Relaxed structures: Pmmn Cu3Al(100) on Fm-3m PrH2(111)

4 cells of Cu3Al(100) on 7 of PrH2(111), with [012] along [2-31]; the film is strained by +1.7% and −0.2% in the plane and −0.2% along its normal. The learned potential PET-MAD placed the film on the substrate, for up to three pairs of terminations. DFT then relaxed up to 6 Å on each side of the interface, with the rest of the substrate held and the rest of the film rigid, and the same atoms of each slab alone.

The interface (24 Al, 72 Cu, 56 H and 28 Pr atoms), relaxed in r2SCAN+rVV10:
180
Lattice="-1.9592 10.1805 0 -7.8369 -6.787 0 0 0 38.4" pbc="T T F"
H -7.841 -4.525 7.286
H -5.882 -1.132 7.286
H -1.964 -1.132 7.286
H -7.841 2.262 7.286
H -3.923 2.262 7.286
H -5.882 5.655 7.286
H -1.964 5.655 7.286
Pr -5.88 -3.396 8.229
Pr -7.84 -0.003 8.229
Pr -3.921 -0.003 8.229
Pr -0.002 -0.003 8.229
Pr -5.88 3.391 8.229
Pr -1.962 3.391 8.229
Pr -3.921 6.784 8.229
H -7.846 -2.266 9.004
H -3.927 -2.266 9.004
H -5.887 1.128 9.004
H -1.968 1.128 9.004
H -7.846 4.521 9.004
H -3.927 4.521 9.004
H -1.968 7.915 9.004
H -5.879 -3.392 10.571
H -7.838 0.001 10.571
H -3.919 0.001 10.571
H -0.001 0.001 10.571
H -5.879 3.395 10.571
H -1.96 3.395 10.571
H -3.919 6.788 10.571
Pr -7.836 -2.263 11.451
Pr -3.918 -2.263 11.451
Pr -5.877 1.13 11.451
Pr -1.959 1.13 11.451
Pr -7.836 4.524 11.451
Pr -3.918 4.524 11.451
Pr -1.959 7.917 11.451
H -7.837 -4.525 12.309
H -5.878 -1.131 12.309
H -1.959 -1.131 12.309
H -7.837 2.262 12.309
H -3.919 2.262 12.309
H -5.878 5.656 12.309
H -1.959 5.656 12.309
H -7.83 -2.263 13.861
H -3.921 -2.269 13.87
H -5.875 1.132 13.867
H -1.949 1.134 13.869
H -7.833 4.529 13.865
H -3.908 4.52 13.862
H -1.956 7.909 13.867
Pr -7.831 -4.502 14.64
Pr -5.894 -1.136 14.631
Pr -1.955 -1.142 14.61
Pr -7.839 2.26 14.612
Pr -3.905 2.275 14.629
Pr -5.856 5.639 14.631
Pr -1.951 5.63 14.645
H -5.852 -3.391 15.481
H -7.851 0.003 15.496
H -3.916 -0.002 15.46
H -0.008 0.002 15.467
H -5.88 3.382 15.467
H -1.954 3.392 15.516
H -3.904 6.777 15.502
H -1.94 -1.147 17.038
H -7.903 2.246 17.037
H -5.78 5.575 17.05
H -7.814 -4.388 17.067
H -5.952 -1.191 17.055
H -3.93 2.364 17.054
H -1.947 5.569 17.078
H -7.843 4.541 17.205
H -5.889 1.096 17.291
H -1.948 1.162 17.315
H -3.888 -2.262 17.486
H -1.995 7.915 17.731
Pr -5.825 -3.395 17.894
Pr -7.853 0.027 17.916
Pr -3.89 0.019 17.855
Pr -0.007 0.022 17.87
Pr -5.944 3.343 17.875
Pr -3.935 6.752 17.941
Pr -1.935 3.372 17.968
H -3.975 4.413 18.452
H -7.768 -2.206 18.648
Cu -7.622 -1.971 20.391
Cu -1.329 0.675 20.527
Cu -3.698 1.573 20.529
Al -4.123 4.117 20.453
Cu -6.617 4.934 20.528
Al -7.16 -4.569 20.604
Cu -3.151 -1.089 20.57
Al -5.63 -0.228 20.593
Cu -6.109 2.277 20.614
Cu -8.467 3.172 20.573
Cu -2.169 5.768 20.584
Al -2.677 8.295 20.585
Cu -5.086 -2.692 20.657
Cu -8.092 0.691 20.699
Cu -4.7 6.581 20.716
Cu -1.746 3.161 20.792
Cu -6.639 -3.028 22.609
Cu -7.106 -0.512 22.639
Al -2.718 0.394 22.644
Cu -5.637 3.763 22.611
Cu -2.208 9.739 22.632
Cu -4.659 -1.327 22.734
Cu -5.154 1.203 22.712
Cu -0.738 2.046 22.741
Al -7.586 2.079 22.738
Cu -3.244 2.914 22.725
Cu -8.087 4.609 22.705
Al -1.216 4.649 22.69
Cu -3.674 5.463 22.699
Al -6.15 6.298 22.737
Cu -1.742 7.176 22.715
Cu -4.159 8.02 22.704
Al -7.11 -4.408 24.762
Cu -5.167 -2.732 24.77
Cu -7.601 -1.866 24.751
Cu -3.206 -1.024 24.772
Al -5.662 -0.178 24.772
Cu -8.09 0.647 24.771
Cu -1.235 0.675 24.768
Cu -3.689 1.51 24.769
Cu -6.128 2.394 24.77
Cu -8.592 3.22 24.765
Cu -1.739 3.216 24.774
Al -4.191 4.073 24.768
Cu -6.625 4.89 24.78
Cu -2.218 5.769 24.765
Cu -4.66 6.634 24.772
Al -2.702 8.324 24.768
Cu -6.63 -3.027 26.846
Cu -4.675 -1.335 26.847
Cu -7.118 -0.486 26.844
Al -2.708 0.373 26.845
Cu -5.161 1.215 26.846
Al -7.606 2.07 26.845
Cu -0.751 2.059 26.844
Cu -3.206 2.907 26.847
Cu -5.649 3.756 26.844
Cu -8.104 4.604 26.847
Al -1.239 4.615 26.845
Cu -3.692 5.456 26.846
Al -6.137 6.311 26.845
Cu -1.736 7.149 26.847
Cu -4.179 7.998 26.844
Cu -2.222 9.698 26.846
Al -7.12 -4.45 28.917
Cu -5.153 -2.753 28.907
Cu -7.617 -1.894 28.906
Cu -3.197 -1.048 28.901
Al -5.65 -0.208 28.917
Cu -8.095 0.649 28.901
Cu -1.25 0.651 28.906
Cu -3.683 1.489 28.907
Cu -6.148 2.348 28.906
Cu -8.581 3.186 28.907
Cu -1.728 3.194 28.901
Al -4.181 4.034 28.917
Cu -6.626 4.891 28.901
Cu -2.214 5.731 28.907
Cu -4.679 6.59 28.906
Al -2.711 8.276 28.917
Cu -6.632 -3.025 30.966
Cu -4.674 -1.327 30.971
Cu -7.123 -0.474 30.97
Cu -5.162 1.217 30.966
Cu -0.756 2.071 30.97
Cu -3.205 2.915 30.971
Cu -5.654 3.768 30.97
Cu -8.103 4.612 30.971
Cu -3.693 5.459 30.966
Cu -1.735 7.157 30.971
Cu -4.184 8.01 30.97
Cu -2.223 9.701 30.966
Al -2.713 0.37 31.057
Al -7.611 2.066 31.057
Al -1.243 4.612 31.057
Al -6.142 6.308 31.057

The strained slab of Pmmn Cu3Al(100) alone (24 Al and 72 Cu atoms), relaxed in r2SCAN+rVV10:
96
Lattice="-1.9592 10.1805 0 -7.8369 -6.787 0 0 0 24" pbc="T T F"
Al -7.12 -4.443 6.712
Al -5.651 -0.201 6.712
Al -4.181 4.04 6.712
Al -2.712 8.282 6.712
Cu -5.165 -2.76 6.828
Cu -7.615 -1.911 6.828
Cu -3.206 -1.061 6.816
Cu -8.104 0.636 6.816
Cu -1.248 0.634 6.828
Cu -3.695 1.482 6.828
Cu -6.146 2.331 6.828
Cu -8.593 3.179 6.828
Cu -1.736 3.181 6.816
Cu -6.635 4.878 6.816
Cu -2.226 5.724 6.828
Cu -4.677 6.573 6.828
Cu -6.627 -3.018 8.904
Cu -4.682 -1.314 8.873
Cu -7.1 -0.476 8.873
Al -2.704 0.389 8.886
Cu -5.157 1.224 8.903
Al -7.602 2.086 8.886
Cu -0.733 2.069 8.874
Cu -3.213 2.928 8.873
Cu -5.631 3.766 8.873
Cu -8.111 4.625 8.873
Al -1.234 4.631 8.886
Cu -3.688 5.466 8.904
Al -6.132 6.327 8.886
Cu -1.743 7.17 8.873
Cu -4.162 8.008 8.873
Cu -2.218 9.708 8.903
Cu -3.194 -1.026 10.949
Cu -8.092 0.671 10.949
Cu -1.725 3.216 10.949
Cu -6.623 4.912 10.949
Al -7.11 -4.413 10.963
Cu -5.145 -2.708 10.952
Cu -7.599 -1.857 10.952
Al -5.64 -0.171 10.963
Cu -1.232 0.687 10.952
Cu -3.675 1.534 10.952
Cu -6.13 2.384 10.952
Cu -8.573 3.231 10.952
Al -4.171 4.071 10.963
Cu -2.206 5.776 10.952
Cu -4.661 6.626 10.952
Al -2.701 8.313 10.963
Cu -6.627 -3.017 13.034
Cu -4.672 -1.325 13.035
Cu -7.115 -0.476 13.032
Al -2.705 0.383 13.033
Cu -5.158 1.224 13.034
Al -7.603 2.08 13.033
Cu -0.748 2.069 13.032
Cu -3.203 2.917 13.035
Cu -5.646 3.766 13.032
Cu -8.101 4.614 13.035
Al -1.236 4.625 13.033
Cu -3.688 5.466 13.034
Al -6.134 6.321 13.033
Cu -1.733 7.159 13.035
Cu -4.176 8.008 13.032
Cu -2.219 9.708 13.034
Al -7.116 -4.44 15.105
Cu -5.149 -2.743 15.095
Cu -7.614 -1.884 15.094
Cu -3.194 -1.038 15.089
Al -5.647 -0.198 15.105
Cu -8.092 0.659 15.089
Cu -1.246 0.661 15.094
Cu -3.68 1.499 15.095
Cu -6.145 2.358 15.094
Cu -8.578 3.196 15.095
Cu -1.724 3.204 15.089
Al -4.177 4.044 15.105
Cu -6.622 4.901 15.089
Cu -2.211 5.741 15.095
Cu -4.675 6.6 15.094
Al -2.708 8.286 15.105
Cu -6.628 -3.015 17.154
Cu -4.671 -1.317 17.159
Cu -7.12 -0.464 17.157
Al -2.71 0.38 17.245
Cu -5.159 1.227 17.154
Al -7.608 2.076 17.245
Cu -0.752 2.082 17.157
Cu -3.201 2.925 17.159
Cu -5.651 3.778 17.157
Cu -8.1 4.622 17.159
Al -1.24 4.622 17.245
Cu -3.689 5.469 17.154
Al -6.138 6.318 17.245
Cu -1.732 7.167 17.159
Cu -4.181 8.02 17.157
Cu -2.22 9.711 17.154
